Relaxed crystal structures

Na2Ti5Se8 (C2/m), relaxed in r2SCAN:
{"group": "C2/m", "cell": {"a": 12.815, "b": 7.418, "c": 9.244, "beta": 134.13}, "sites": [["Na", "4e", 0.25, 0.25, 0], ["Ti", "2a", 0, 0, 0], ["Ti", "4i", 0.2502, 0, 0.5111], ["Ti", "4h", 0, 0.2236, 0.5], ["Se", "4i", 0.3077, 0, 0.2893], ["Se", "8j", 0.0542, 0.2414, 0.2678], ["Se", "4i", 0.7933, 0, 0.2617]]}
